Relaxed structures from a DFT study of an SnS-type monolayer of GeSe; at -2% strain along the zigzag axis with the other axis held

They can include metastable forms, forms that only their symmetry keeps from distorting, and reference structures, such as a clean host or a free molecule. Many lattices were held, and may come from another functional.

A free-standing sheet (2 Ge and 2 Se atoms), relaxed in r2SCAN+rVV10:
4
Lattice="4.6158 0 0 0 3.6969 0 0 0 17" pbc="T T F"
Se 0.21 0 7.213
Ge 2.518 1.848 7.35
Ge 0.21 0 9.65
Se 2.518 1.848 9.787

A free-standing sheet (2 Ge and 2 Se atoms), relaxed in r2SCAN+rVV10:
4
Lattice="4.6158 0 0 0 3.6969 0 0 0 17" pbc="T T F"
Ge 2.801 1.849 7.18
Se 4.542 0 7.311
Se 2.234 1.849 9.648
Ge 0.493 0 9.778

A free-standing sheet (2 Ge and 2 Se atoms), relaxed in r2SCAN+rVV10:
4
Lattice="4.6158 0 0 0 3.6969 0 0 0 17" pbc="T T F"
Ge 2.035 1.848 7.161
Se 0.255 0 7.324
Se 2.472 1.848 9.676
Ge 0.692 0 9.839

A free-standing sheet (2 Ge and 2 Se atoms), relaxed in r2SCAN+rVV10:
4
Lattice="4.6158 0 0 0 3.6969 0 0 0 17" pbc="T T F"
Se 0.21 3.615 7.221
Ge 2.518 1.931 7.343
Ge 0.21 0.082 9.657
Se 2.518 1.766 9.779

A free-standing sheet (2 Ge and 2 Se atoms), relaxed in r2SCAN+rVV10 while held at one point of the path of reversal:
4
Lattice="4.6158 0 0 0 3.6969 0 0 0 17" pbc="T T F"
Ge 2.037 1.848 7.145
Se 0.257 3.696 7.298
Se 2.471 1.849 9.66
Ge 0.69 0.001 9.814

A free-standing sheet (2 Ge and 2 Se atoms), relaxed in r2SCAN:
4
Lattice="4.7529 0 0 0 3.6779 0 0 0 17" pbc="T T F"
Se 0.216 0 7.216
Ge 2.592 1.839 7.362
Ge 0.216 0 9.638
Se 2.592 1.839 9.784

A free-standing sheet (2 Ge and 2 Se atoms), relaxed in r2SCAN:
4
Lattice="4.7529 0 0 0 3.6779 0 0 0 17" pbc="T T F"
Ge 2.911 1.839 7.167
Se 4.65 0 7.334
Se 2.274 1.839 9.625
Ge 0.535 3.677 9.791

A free-standing sheet (2 Ge and 2 Se atoms), relaxed in r2SCAN:
4
Lattice="4.7529 0 0 0 3.6779 0 0 0 17" pbc="T T F"
Ge 2.051 1.839 7.146
Se 0.279 0 7.337
Se 2.529 1.839 9.663
Ge 0.757 0 9.854

A free-standing sheet (2 Ge and 2 Se atoms), relaxed in r2SCAN:
4
Lattice="4.7529 0 0 0 3.6779 0 0 0 17" pbc="T T F"
Se 0.216 3.559 7.232
Ge 2.592 1.958 7.352
Ge 0.216 0.119 9.648
Se 2.592 1.72 9.768

A free-standing sheet (2 Ge and 2 Se atoms), relaxed in r2SCAN while held at one point of the path of reversal:
4
Lattice="4.7529 0 0 0 3.6779 0 0 0 17" pbc="T T F"
Ge 2.044 1.84 7.118
Se 0.275 0.001 7.326
Se 2.534 1.838 9.633
Ge 0.764 3.677 9.841

A free-standing sheet (2 Ge and 2 Se atoms), relaxed in PBEsol:
4
Lattice="4.0706 0 0 0 3.8644 0 0 0 17" pbc="T T F"
Se 0.069 0.001 7.193
Ge 2.337 1.931 7.35
Ge 0.301 0 9.692
Se 2.104 1.933 9.849

A free-standing sheet (2 Ge and 2 Se atoms), relaxed in PBEsol:
4
Lattice="4.0706 0 0 0 3.8644 0 0 0 17" pbc="T T F"
Se 0.185 0 7.158
Ge 2.22 1.932 7.349
Ge 0.185 0 9.651
Se 2.22 1.932 9.842

A free-standing sheet (2 Ge and 2 Se atoms), relaxed in PBEsol:
4
Lattice="4.0706 0 0 0 3.8644 0 0 0 17" pbc="T T F"
Se 0.185 3.812 7.161
Ge 2.22 1.984 7.346
Ge 0.185 0.052 9.654
Se 2.22 1.88 9.839

A free-standing sheet (2 Ge and 2 Se atoms), relaxed in PBEsol while held at one point of the path of reversal:
4
Lattice="4.0706 0 0 0 3.8644 0 0 0 17" pbc="T T F"
Se 0.185 3.816 7.181
Ge 2.219 1.981 7.367
Ge 0.187 0.047 9.674
Se 2.22 1.885 9.86

A free-standing sheet (2 Ge and 2 Se atoms), relaxed in LDA:
4
Lattice="4.0258 0 0 0 3.8344 0 0 0 17" pbc="T T F"
Se 0.072 0.001 7.2
Ge 2.306 1.916 7.352
Ge 0.294 0 9.69
Se 2.086 1.918 9.841

A free-standing sheet (2 Ge and 2 Se atoms), relaxed in LDA:
4
Lattice="4.0258 0 0 0 3.8344 0 0 0 17" pbc="T T F"
Se 0.183 0 7.168
Ge 2.196 1.917 7.35
Ge 0.183 0 9.65
Se 2.196 1.917 9.832

A free-standing sheet (2 Ge and 2 Se atoms), relaxed in LDA:
4
Lattice="4.0258 0 0 0 3.8344 0 0 0 17" pbc="T T F"
Se 0.183 3.782 7.17
Ge 2.196 1.969 7.347
Ge 0.183 0.052 9.653
Se 2.196 1.865 9.83

A free-standing sheet (2 Ge and 2 Se atoms), relaxed in LDA while held at one point of the path of reversal:
4
Lattice="4.0258 0 0 0 3.8344 0 0 0 17" pbc="T T F"
Se 0.183 3.786 7.191
Ge 2.194 1.967 7.368
Ge 0.184 0.047 9.674
Se 2.196 1.869 9.851
